Relaxed surfaces of ReKO4 (I41/a)

Miller indices refer to the conventional cell with roughly a = 5.7 Å, c = 12.6 Å. A slab's termination, or an adsorbate's site, needn't be the most stable one. Unless it was free, the lattice is the bulk crystal's, which may come from another functional.

A (112) slab (8 K, 32 O and 8 Re atoms), relaxed in r2SCAN:
48
Lattice="7.4371 0 0 0 8.0585 0 0 0 29.0967" pbc="T T F"
O 1.694 0.766 7.792
O 5.068 0.331 8.624
O 7.243 6.65 8.961
O 4.629 5.635 9.166
Re 1.85 1.093 9.457
K 5.501 2.945 9.524
Re 5.64 7.013 9.486
O 2.868 2.495 9.638
K 1.964 5.181 9.57
O 0.283 1.487 10.101
O 2.513 7.767 10.275
O 7.028 4.613 11.167
O 5.635 7.371 11.186
O 2.783 4.425 12.038
O 4.96 2.647 12.24
O 2.352 1.676 12.626
K 7.112 0.995 12.831
Re 7.105 5.018 12.85
K 3.393 7.081 12.844
Re 3.394 3.034 12.869
O 0.693 6.398 13.05
O 5.533 5.384 13.475
O 0.307 3.664 13.717
O 4.845 0.648 14.535
O 3.48 3.381 14.561
O 0.582 0.365 15.379
O 2.792 6.704 15.621
O 0.195 5.689 16.047
Re 4.932 0.995 16.228
Re 1.22 7.07 16.247
K 1.213 3.034 16.266
K 4.932 5.006 16.252
O 5.973 2.354 16.47
O 3.366 1.382 16.857
O 5.542 7.662 17.059
O 2.69 4.717 17.911
O 1.297 7.475 17.93
O 5.812 4.321 18.821
O 0.606 2.543 18.996
O 5.458 1.534 19.459
K 6.361 6.907 19.527
K 2.824 1.085 19.573
Re 6.475 2.936 19.64
Re 2.685 5.075 19.611
O 3.696 6.453 19.93
O 1.083 5.438 20.136
O 3.257 3.698 20.472
O 6.631 3.263 21.304

A (101) slab (4 K, 16 O and 4 Re atoms), relaxed in r2SCAN:
24
Lattice="5.6982 0 0 -2.8491 6.8697 0 0 0 24.6339" pbc="T T F"
O -0.326 2.346 7.914
K 1.388 0.233 8.012
O 3.658 4.529 8.312
O 0.755 5.632 8.833
Re 4.266 3.077 9.017
O 2.942 1.983 9.278
O 5.507 0.299 10.192
Re 1.429 5.961 10.385
O -0.653 3.423 10.527
O 2.139 4.538 11.072
O 0.168 6.542 11.422
K 1.422 1.945 11.717
K -1.422 4.705 12.917
O 5.53 0.108 13.212
O 3.559 2.111 13.562
O 0.653 3.227 14.107
Re 4.27 0.688 14.249
O 0.191 6.351 14.442
O 2.756 4.666 15.356
Re 1.432 3.573 15.617
O 4.943 1.018 15.8
O 2.04 2.121 16.322
K -1.388 6.417 16.622
O 0.326 4.304 16.72

A (001) slab (4 K, 16 O and 4 Re atoms), relaxed in r2SCAN:
24
Lattice="5.6982 0 0 0 5.6982 0 0 0 26.9083" pbc="T T F"
O 0.758 0.243 7.83
O 4.941 2.607 7.83
Re 0 1.425 8.828
K 2.849 4.274 8.779
O 4.47 0.653 9.788
O 1.229 2.196 9.788
O 4.462 3.553 10.899
O 1.236 4.994 10.899
K 2.849 1.425 11.903
Re 0 4.274 11.875
O 0.71 3.046 12.866
O 4.988 5.501 12.866
O 3.56 3.046 14.042
O 2.139 5.501 14.042
K 0 1.425 15.005
Re 2.849 4.274 15.033
O 1.613 3.553 16.01
O 4.085 4.994 16.01
O 1.621 0.653 17.121
O 4.078 2.196 17.121
Re 2.849 1.425 18.081
K 0 4.274 18.13
O 3.607 0.243 19.078
O 2.092 2.607 19.078

A (114) slab (10 K, 40 O and 10 Re atoms), relaxed in r2SCAN:
60
Lattice="8.0585 0 0 4.0293 10.1988 0 0 0 29.9146" pbc="T T F"
O 7.683 8.879 7.806
Re 7.206 8.647 9.431
K 11.112 8.828 9.472
O 3.754 1.781 9.607
O 6.913 6.966 9.665
O 5.738 9.54 9.758
O 6.524 1.264 10.031
O 3.208 6.21 10.276
O 8.534 9.13 10.451
K 1.155 1.888 10.604
Re 5.107 2.08 10.631
O 5.404 3.775 10.649
O 2.492 3.944 11.814
Re 2.91 5.628 11.867
K 6.929 5.555 11.957
O 3.675 8.794 12.102
O 4.72 1.548 12.241
O 9.605 6.489 12.499
O 6.408 8.175 12.56
O 7.496 2.842 12.667
O 4.305 5.861 12.871
O 1.422 0.567 13.04
Re 5.048 9.084 13.117
K 9.061 9.107 13.123
K 3.074 2.439 14.298
Re 7.105 2.382 14.29
O 6.737 0.693 14.375
O 7.644 5.601 14.618
O 4.674 8.597 14.735
O 5.729 3.292 14.815
O 2.33 5.018 15.099
O 7.413 9.912 15.18
O 8.473 2.709 15.297
O 9.38 7.617 15.539
K 4.985 5.871 15.617
Re 9.012 5.928 15.625
Re 7.04 9.425 16.797
K 11.085 9.402 16.792
O 6.637 7.743 16.874
O 3.753 2.449 17.043
O 8.621 5.468 17.248
O 1.651 0.135 17.354
O 6.512 1.822 17.416
O 3.338 6.762 17.674
O 8.413 9.715 17.813
Re 5.148 2.683 18.048
K 1.129 2.755 17.958
O 5.567 4.366 18.101
O 2.654 4.535 19.265
Re 2.952 6.23 19.283
K 6.903 6.422 19.31
O 11.612 9.379 19.463
O 4.851 2.1 19.639
O 9.593 7.046 19.883
O 1.145 1.344 20.25
O 6.35 8.969 20.156
O 4.304 6.53 20.307
K 9.034 9.681 20.442
Re 4.882 9.862 20.484
O 4.405 9.63 22.109

A (213) slab (10 K, 40 O and 10 Re atoms), relaxed in r2SCAN:
60
Lattice="7.4371 0 0 2.183 12.5533 0 0 0 29.3385" pbc="T T F"
O 1.505 1.098 7.845
Re 1.78 1.084 9.528
O 2.808 2.442 9.929
O 1.719 8.877 10.013
O 4.744 12.168 9.971
K 5.476 2.868 10.188
O 0.244 1.248 10.342
O 4.615 5.447 10.493
O 7.217 6.513 10.529
K 1.951 4.966 10.739
O 5.017 8.246 10.687
Re 5.621 6.705 11.152
Re 1.841 8.765 11.708
O 7.03 3.983 12.125
K 5.477 10.592 12.073
O 2.475 7.207 12.157
O 2.862 10.055 12.274
O 7.699 9 12.403
O 4.993 1.76 12.637
K 7.173 0.07 12.803
O 2.383 0.75 12.778
O 2.835 3.538 12.911
O 5.635 6.603 12.886
Re 3.436 1.983 13.37
Re 7.122 3.906 13.854
O 6.986 11.806 14.242
O 7.774 2.363 14.294
O 8.151 5.178 14.411
K 3.41 5.898 14.445
O 5.555 4.077 14.566
O 4.953 9.615 14.772
K 7.098 7.794 14.894
O 2.357 8.515 14.927
O 2.734 11.329 15.044
O 3.522 1.886 15.097
Re 3.386 9.786 15.484
Re 7.072 11.709 15.968
O 7.673 10.154 16.428
K 1.152 1.069 16.535
O 4.873 7.089 16.452
O 5.942 0.389 16.561
O 5.515 11.932 16.702
O 2.809 4.692 16.936
O 7.646 3.637 17.064
O 8.033 6.485 17.182
O 3.479 9.709 17.213
K 5.031 3.1 17.266
Re 1.231 4.927 17.631
Re 4.887 6.987 18.186
K 8.557 8.726 18.6
O 5.491 5.447 18.651
O 3.291 7.179 18.81
O 5.894 8.246 18.846
O 2.827 12.445 18.996
K 5.033 10.824 19.15
O 1.352 4.815 19.325
O 5.764 1.524 19.367
O 7.7 11.25 19.409
Re 6.545 0.055 19.811
O 6.821 0.041 21.494

A (123) slab (10 K, 40 O and 10 Re atoms), relaxed in r2SCAN:
60
Lattice="7.4371 0 0 -2.183 12.5533 0 0 0 28.2569" pbc="T T F"
O 5.409 6.968 7.731
O 0.191 5.469 8.542
Re 6.053 6.024 8.995
O -0.081 12.207 9.065
O 4.982 4.671 9.264
K 2.323 4.217 9.554
O 3.257 12.055 9.971
K 5.927 2.209 10.157
O 3.306 1.799 10.376
O 6.127 7.003 10.435
Re 2.267 0.413 10.58
O 5.463 10.521 10.768
O 0.712 1.01 11.087
Re 3.855 10.98 11.177
O 0.045 4.32 11.268
O 2.868 9.55 11.263
K 0.145 9.106 11.609
O 0.723 11.851 11.749
O 3.2 4.374 12.103
K 3.894 7.164 12.263
O 1.172 6.56 12.558
O 3.856 11.799 12.711
O 5.394 2.755 12.813
Re 0.136 5.186 12.765
Re 3.818 3.278 13.297
O 6.006 5.729 13.262
O 5.323 9.14 13.442
O 2.793 1.895 13.45
K 0.118 1.287 13.869
O 0.767 4.13 13.979
O 1.009 9.112 14.278
K 1.658 11.954 14.388
O 3.891 4.102 14.815
O -1.017 11.347 14.807
O 3.207 7.513 14.995
Re 5.396 9.964 14.96
O 3.82 10.487 15.444
O 5.357 1.443 15.546
Re 1.64 8.056 15.492
O 0.605 6.682 15.699
K 5.32 6.078 15.994
O -1.423 8.868 16.154
O 1.053 1.391 16.508
K 1.631 4.136 16.648
O 6.345 3.692 16.994
O 1.732 8.922 16.989
Re 5.358 2.262 17.08
O 1.064 12.231 17.17
O 3.751 2.72 17.489
Re 1.693 0.275 17.677
O 3.086 6.238 17.822
O -1.53 11.443 17.881
K 3.287 11.032 18.1
O 5.957 1.187 18.286
K -0.547 9.024 18.703
O 4.231 8.571 18.993
O 1.858 1.035 19.192
Re 3.16 7.218 19.262
O 1.585 7.773 19.715
O 3.804 6.273 20.525

A (110) slab (6 K, 24 O and 6 Re atoms), relaxed in r2SCAN:
36
Lattice="7.4371 0 0 -3.0711 6.7733 0 0 0 28.3795" pbc="T T F"
O 2.992 3.76 7.847
O -1.862 4.167 8.775
Re 4.042 3.467 9.162
K -1.006 6.771 9.208
O 4.177 1.746 9.426
O 1.032 2.436 9.867
O 3.419 4.278 10.575
O 0.346 5.044 10.753
K 5.561 0.044 11.212
Re 0.378 3.358 11.166
O -1.221 2.781 11.502
O 0.831 0.166 11.792
O 1.348 3.143 12.584
O 3.422 0.617 12.796
K 4.045 3.403 13.16
Re -1.214 6.756 13.175
O -1.104 5.074 13.561
O 3.146 5.947 13.835
O 1.22 0.827 14.544
O 5.47 1.699 14.818
Re 5.58 0.018 15.204
K 0.321 3.37 15.22
O 0.943 6.157 15.583
O 3.018 3.631 15.795
O 3.535 6.608 16.588
O 5.587 3.993 16.877
Re 3.988 3.416 17.214
K -1.195 6.729 17.167
O 4.02 1.73 17.627
O 0.947 2.495 17.805
O 3.334 4.338 18.513
O 0.189 5.027 18.954
K 5.372 0.003 19.172
Re 0.324 3.307 19.218
O 6.228 2.606 19.604
O 1.374 3.013 20.532
